Relaxed surfaces of Sr2As6In5La (P3m1)

Miller indices refer to the conventional cell with roughly a = 4.3 Å, c = 25.0 Å. A slab's termination, or an adsorbate's site, needn't be the most stable one. Unless it was free, the lattice is the bulk crystal's, which may come from another functional.

A (11-20) slab with N added as an adsorbate (24 As, 20 In, 4 La, 1 N and 8 Sr atoms, net moment 1 μB), relaxed in RPBE with the first 28 atoms held:
57
Lattice="7.593 0 0 0 25.7911 0 0 0 22.2157" pbc="T T F"
As 6.278 15.153 6.238
As 6.1 1.867 6.544
As 6.145 7.438 6.538
As 1.387 11.34 6.509
As 4.042 20.277 6.529
As 1.261 23.704 6.495
Sr 3.759 9.311 6.738
Sr 3.673 25.71 6.713
La 6.505 22.087 6.757
In 1.871 18.853 6.944
In 1.021 16.105 7.004
In 0.69 6.046 7.142
In 6.812 12.715 7.066
In 0.66 3.193 7.151
In 4.949 3.181 8.62
In 4.966 6.09 8.612
Sr 7.574 9.332 8.626
In 2.57 12.421 8.643
In 5.215 16.086 8.603
In 5.217 18.96 8.595
La 2.596 22.16 8.619
Sr 7.571 25.664 8.643
As 5.123 11.39 8.734
As 5.117 23.755 8.691
As 2.438 1.998 8.78
As 2.46 7.328 8.762
As 0.155 20.133 8.756
As 2.666 15.1 8.861
As 6.478 15.097 10.847
As 6.243 1.969 10.944
As 6.264 7.316 10.958
As 1.334 11.39 10.986
As 3.956 20.114 10.972
In 1.176 3.141 11.107
In 1.173 6.066 11.114
Sr 3.782 9.325 11.093
In 6.375 12.422 11.069
In 1.421 16.121 11.107
La 6.32 22.198 11.099
As 1.279 23.798 11.052
Sr 3.829 25.59 11.071
In 1.406 19.005 11.154
N 4.89 23.443 12.431
In 4.481 3.175 12.571
In 4.487 6.032 12.57
In 3.029 12.732 12.639
In 4.846 16.116 12.699
In 5.734 18.852 12.768
Sr 7.562 9.311 12.977
La 2.884 22.249 12.96
Sr 7.476 25.723 13.043
As 2.358 1.808 13.18
As 2.35 7.423 13.181
As 5.186 11.34 13.201
As 0.243 20.355 13.216
As 2.505 15.176 13.462
As 4.679 24.345 14.094

A (11-20) slab with N added as an adsorbate (24 As, 20 In, 4 La, 1 N and 8 Sr atoms), relaxed in RPBE with the first 28 atoms held:
57
Lattice="7.593 0 0 0 25.7911 0 0 0 22.2157" pbc="T T F"
As 6.278 15.153 6.238
As 6.1 1.867 6.544
As 6.145 7.438 6.538
As 1.387 11.34 6.509
As 4.042 20.277 6.529
As 1.261 23.704 6.495
Sr 3.759 9.311 6.738
Sr 3.673 25.71 6.713
La 6.505 22.087 6.757
In 1.871 18.853 6.944
In 1.021 16.105 7.004
In 0.69 6.046 7.142
In 6.812 12.715 7.066
In 0.66 3.193 7.151
In 4.949 3.181 8.62
In 4.966 6.09 8.612
Sr 7.574 9.332 8.626
In 2.57 12.421 8.643
In 5.215 16.086 8.603
In 5.217 18.96 8.595
La 2.596 22.16 8.619
Sr 7.571 25.664 8.643
As 5.123 11.39 8.734
As 5.117 23.755 8.691
As 2.438 1.998 8.78
As 2.46 7.328 8.762
As 0.155 20.133 8.756
As 2.666 15.1 8.861
As 3.769 20.062 10.706
As 6.269 2.039 10.91
As 6.255 7.345 10.943
As 6.408 15.105 10.87
As 1.318 11.415 10.985
As 1.354 23.732 11.022
In 1.181 3.208 11.083
In 1.174 6.119 11.108
Sr 3.772 9.358 11.08
In 6.348 12.43 11.081
In 1.352 16.064 11.089
Sr 3.8 25.659 11.063
In 1.301 18.926 11.171
La 6.36 22.099 11.255
N 4.613 20.595 12.341
In 4.52 3.216 12.555
In 4.503 6.073 12.593
In 3.035 12.771 12.63
In 4.756 16.299 12.621
Sr 7.554 9.338 12.982
La 2.921 22.06 13.019
Sr 7.575 25.728 12.987
As 2.352 1.937 13.164
As 2.355 7.463 13.178
As 5.162 11.333 13.208
In 5.786 18.959 13.194
As 0.467 20.247 13.344
As 5.147 23.94 13.278
As 2.482 15.206 13.441

A (11-20) slab with N added as an adsorbate (24 As, 20 In, 4 La, 1 N and 8 Sr atoms, net moment 1 μB), relaxed in RPBE with the first 28 atoms held:
57
Lattice="7.593 0 0 0 25.7911 0 0 0 22.2157" pbc="T T F"
As 6.278 15.153 6.238
As 6.1 1.867 6.544
As 6.145 7.438 6.538
As 1.387 11.34 6.509
As 4.042 20.277 6.529
As 1.261 23.704 6.495
Sr 3.759 9.311 6.738
Sr 3.673 25.71 6.713
La 6.505 22.087 6.757
In 1.871 18.853 6.944
In 1.021 16.105 7.004
In 0.69 6.046 7.142
In 6.812 12.715 7.066
In 0.66 3.193 7.151
In 4.949 3.181 8.62
In 4.966 6.09 8.612
Sr 7.574 9.332 8.626
In 2.57 12.421 8.643
In 5.215 16.086 8.603
In 5.217 18.96 8.595
La 2.596 22.16 8.619
Sr 7.571 25.664 8.643
As 5.123 11.39 8.734
As 5.117 23.755 8.691
As 2.438 1.998 8.78
As 2.46 7.328 8.762
As 0.155 20.133 8.756
As 2.666 15.1 8.861
As 6.254 7.384 10.935
As 6.448 15.104 10.862
As 3.944 20.143 10.933
As 1.266 23.745 10.925
As 6.256 1.961 10.951
In 1.151 3.229 11.044
As 1.321 11.407 10.982
La 6.435 22.05 10.99
In 1.153 6.121 11.088
Sr 3.771 9.355 11.088
In 6.358 12.428 11.074
In 1.405 16.081 11.108
In 1.427 18.952 11.122
Sr 3.762 25.632 11.305
In 4.531 3.264 12.516
In 4.507 6.101 12.566
In 3.013 12.73 12.649
In 4.804 16.118 12.714
In 5.632 18.87 12.753
Sr 7.556 9.333 12.978
La 2.72 22.165 13.01
Sr 0.131 25.781 12.981
As 2.329 2.067 13.178
As 2.343 7.447 13.172
As 5.177 11.353 13.214
As 0.223 20.259 13.173
N 3.596 24.158 13.41
As 2.469 15.164 13.48
As 5.356 23.599 13.453

A (11-20) slab with N added as an adsorbate (24 As, 20 In, 4 La, 1 N and 8 Sr atoms, net moment 0.9 μB), relaxed in RPBE with the first 28 atoms held:
57
Lattice="7.593 0 0 0 25.7911 0 0 0 22.2157" pbc="T T F"
As 6.278 15.153 6.238
As 6.1 1.867 6.544
As 6.145 7.438 6.538
As 1.387 11.34 6.509
As 4.042 20.277 6.529
As 1.261 23.704 6.495
Sr 3.759 9.311 6.738
Sr 3.673 25.71 6.713
La 6.505 22.087 6.757
In 1.871 18.853 6.944
In 1.021 16.105 7.004
In 0.69 6.046 7.142
In 6.812 12.715 7.066
In 0.66 3.193 7.151
In 4.949 3.181 8.62
In 4.966 6.09 8.612
Sr 7.574 9.332 8.626
In 2.57 12.421 8.643
In 5.215 16.086 8.603
In 5.217 18.96 8.595
La 2.596 22.16 8.619
Sr 7.571 25.664 8.643
As 5.123 11.39 8.734
As 5.117 23.755 8.691
As 2.438 1.998 8.78
As 2.46 7.328 8.762
As 0.155 20.133 8.756
As 2.666 15.1 8.861
As 6.52 15.071 10.805
As 6.297 1.997 10.937
As 6.282 7.343 10.947
As 3.88 20.071 10.906
As 1.349 11.398 10.994
Sr 3.78 25.7 10.97
In 1.215 3.207 11.102
In 1.194 6.112 11.112
Sr 3.796 9.36 11.092
In 6.38 12.415 11.071
In 1.437 16.169 11.11
La 6.358 22.199 11.109
As 1.367 23.71 11.106
In 1.192 19.108 11.174
In 4.57 3.244 12.553
In 4.525 6.089 12.585
In 3.044 12.763 12.644
In 4.909 16.137 12.615
In 5.636 18.911 12.78
Sr 0.082 0.014 12.985
Sr 7.578 9.347 12.981
La 2.911 22.048 13.013
As 2.44 1.898 13.163
As 2.37 7.446 13.187
As 5.191 11.344 13.21
N 5.237 22.133 13.318
As 2.572 15.22 13.45
As 5.079 24.073 13.416
As 6.586 21.032 14.086

A (11-20) slab (24 As, 20 In, 4 La and 8 Sr atoms), relaxed in RPBE with the first 28 atoms held:
56
Lattice="7.593 0 0 0 25.7911 0 0 0 22.2157" pbc="T T F"
As 6.278 15.153 6.238
As 6.1 1.867 6.544
As 6.145 7.438 6.538
As 1.387 11.34 6.509
As 4.042 20.277 6.529
As 1.261 23.704 6.495
Sr 3.759 9.311 6.738
Sr 3.673 25.71 6.713
La 6.505 22.087 6.757
In 1.871 18.853 6.944
In 1.021 16.105 7.004
In 0.69 6.046 7.142
In 6.812 12.715 7.066
In 0.66 3.193 7.151
In 4.949 3.181 8.62
In 4.966 6.09 8.612
Sr 7.574 9.332 8.626
In 2.57 12.421 8.643
In 5.215 16.086 8.603
In 5.217 18.96 8.595
La 2.596 22.16 8.619
Sr 7.571 25.664 8.643
As 5.123 11.39 8.734
As 5.117 23.755 8.691
As 2.438 1.998 8.78
As 2.46 7.328 8.762
As 0.155 20.133 8.756
As 2.666 15.1 8.861
As 6.233 2 10.935
As 6.463 15.1 10.855
As 6.255 7.331 10.954
As 1.325 11.39 10.981
As 3.945 20.139 10.962
As 1.314 23.759 11.024
In 1.151 3.185 11.1
In 1.168 6.092 11.11
Sr 3.777 9.332 11.091
In 6.366 12.422 11.071
In 1.417 16.091 11.113
In 1.418 18.966 11.124
La 6.385 22.168 11.097
Sr 3.766 25.673 11.078
In 4.453 3.196 12.561
In 4.48 6.048 12.568
In 3.016 12.722 12.643
In 4.816 16.101 12.709
In 5.665 18.85 12.763
Sr 7.551 9.314 12.975
La 2.701 22.094 12.958
Sr 7.459 25.719 13.001
As 2.301 1.873 13.178
As 2.347 7.442 13.184
As 5.181 11.346 13.207
As 0.239 20.279 13.188
As 5.051 23.714 13.224
As 2.48 15.156 13.479
